Relaxed structures: Pm-3n V3Ge(100) on I4/mmm Ca4Bi2O(001)

1 cell of V3Ge(100) on 1 of Ca4Bi2O(001), with [001] along [010]; the film is strained by −0.2% and −0.2% in the plane and +0.3% along its normal. The learned potential PET-MAD placed the film on the substrate, for up to three pairs of terminations. DFT then relaxed up to 6 Å on each side of the interface, with the rest of the substrate held and the rest of the film rigid, and the same atoms of each slab alone.

The interface (6 Bi, 12 Ca, 5 Ge, 3 O and 15 V atoms), relaxed in r2SCAN+rVV10:
41
Lattice="4.7218 0 0 0 4.7218 0 0 0 48" pbc="T T F"
Ca 4.719 0 6.815
Bi 2.355 2.361 6.959
Ca 0 2.36 9.341
Ca 2.358 4.721 9.34
O 4.721 4.72 9.277
Bi 2.361 2.361 11.659
Ca 0 0 12.031
Ca 2.361 2.361 14.889
Bi 0 0 15.26
Ca 2.361 0 17.576
Ca 0 2.361 17.576
O 2.361 2.361 17.576
Bi 0 0 19.893
Ca 2.361 2.361 20.264
Ca 0 0 23.122
Bi 2.361 2.361 23.493
O 0 4.721 25.639
Ca 2.361 4.721 25.737
Ca 0 2.36 25.754
Bi 2.361 2.358 28.04
Ca 4.721 4.719 28.571
V 1.149 2.357 30.786
V 3.574 2.356 30.789
Ge 2.361 4.717 30.841
V 0.001 4.717 31.76
V 2.361 1.169 33.13
Ge 0.001 2.356 33.117
V 2.362 3.543 33.129
V 0.001 4.716 34.275
V 1.184 2.356 35.457
V 3.538 2.356 35.456
Ge 2.362 4.716 35.48
V 0.001 4.716 36.64
V 2.36 1.177 37.842
Ge 4.721 2.355 37.769
V 2.36 3.533 37.841
V 0 4.718 39.121
V 1.126 2.356 40.099
V 3.597 2.355 40.099
Ge 2.359 4.717 40.303
V 4.718 4.716 41.253

The slab of I4/mmm Ca4Bi2O(001) alone (6 Bi, 12 Ca and 3 O atoms), relaxed in r2SCAN+rVV10:
21
Lattice="4.7218 0 0 0 4.7218 0 0 0 34.56" pbc="T T F"
Ca 4.719 0 6.513
Bi 2.355 2.361 6.656
Ca 0 2.36 9.039
Ca 2.358 4.721 9.038
O 4.721 4.72 8.974
Bi 2.361 2.361 11.357
Ca 0 0 11.729
Ca 2.361 2.361 14.586
Bi 0 0 14.958
Ca 2.361 0 17.274
Ca 0 2.361 17.274
O 2.361 2.361 17.274
Bi 0 0 19.59
Ca 2.361 2.361 19.962
Ca 0 0 22.82
Bi 2.361 2.361 23.191
Ca 2.362 0 25.534
Ca 0.001 2.361 25.534
O 0.001 0 25.592
Bi 2.363 2.361 27.891
Ca 0.002 0 28.068

The strained slab of Pm-3n V3Ge(100) alone (5 Ge and 15 V atoms), relaxed in r2SCAN+rVV10:
20
Lattice="4.7218 0 0 0 4.7218 0 0 0 24" pbc="T T F"
Ge 2.359 4.715 6.698
V 1.092 2.355 6.849
V 3.627 2.354 6.849
V 4.72 4.716 7.756
V 2.36 1.167 9.076
V 2.36 3.542 9.076
Ge 4.72 2.355 9.152
V 4.72 4.715 10.266
V 1.181 2.355 11.445
V 3.538 2.355 11.445
Ge 2.36 4.716 11.444
V 4.721 4.715 12.62
Ge 4.719 2.354 13.749
V 2.358 1.177 13.822
V 2.358 3.532 13.821
V 4.721 4.717 15.101
V 1.124 2.356 16.079
V 3.595 2.354 16.079
Ge 2.357 4.716 16.283
V 4.716 4.716 17.233

The interface (6 Bi, 12 Ca, 5 Ge, 3 O and 15 V atoms), relaxed in r2SCAN+rVV10:
41
Lattice="4.7218 0 0 0 4.7218 0 0 0 48" pbc="T T F"
Ca 4.719 0 7.154
Bi 2.355 2.361 7.298
O 4.721 4.72 9.616
Ca 0 2.36 9.681
Ca 2.358 4.721 9.68
Bi 2.361 2.361 11.999
Ca 0 0 12.37
Ca 2.361 2.361 15.228
Bi 0 0 15.599
Ca 2.361 0 17.916
Ca 0 2.361 17.916
O 2.361 2.361 17.916
Bi 0 0 20.232
Ca 2.361 2.361 20.603
Ca 0 0 23.461
Bi 2.361 2.361 23.833
O 0.001 0 26.076
Ca 2.362 0 26.075
Ca 0.001 2.361 26.153
Ca 0.002 0 28.605
Bi 2.363 2.362 28.552
V 0.003 2.362 30.45
Ge 0.004 0.001 31.524
V 2.366 1.245 31.484
V 2.365 3.478 31.482
V 0.005 2.362 32.618
V 1.176 0.002 33.848
V 3.555 0.002 33.848
Ge 2.366 2.363 33.852
V 0.005 2.362 35.032
Ge 0.005 0.002 36.206
V 2.366 1.183 36.206
V 2.365 3.541 36.206
V 0.007 2.363 37.401
Ge 2.366 2.361 38.493
V 1.188 0 38.561
V 3.545 0.001 38.557
V 0.006 2.366 39.852
V 2.364 1.33 40.825
V 2.365 3.397 40.827
Ge 0.004 0.004 40.893

The strained slab of Pm-3n V3Ge(100) alone (5 Ge and 15 V atoms), relaxed in r2SCAN+rVV10:
20
Lattice="4.7218 0 0 0 4.7218 0 0 0 24" pbc="T T F"
V 0.006 2.364 6.744
Ge 0.007 0.003 7.759
V 2.368 1.22 7.905
V 2.368 3.507 7.902
V 0.007 2.364 8.894
V 1.178 0.004 10.17
V 3.558 0.004 10.169
Ge 2.368 2.365 10.227
V 0.007 2.364 11.377
Ge 0.008 0.004 12.546
V 2.369 1.185 12.545
V 2.368 3.543 12.546
V 0.009 2.365 13.741
Ge 2.369 2.364 14.832
V 1.191 0.002 14.901
V 3.547 0.003 14.896
V 0.009 2.368 16.191
Ge 0.007 0.006 17.233
V 2.366 1.332 17.164
V 2.368 3.399 17.166
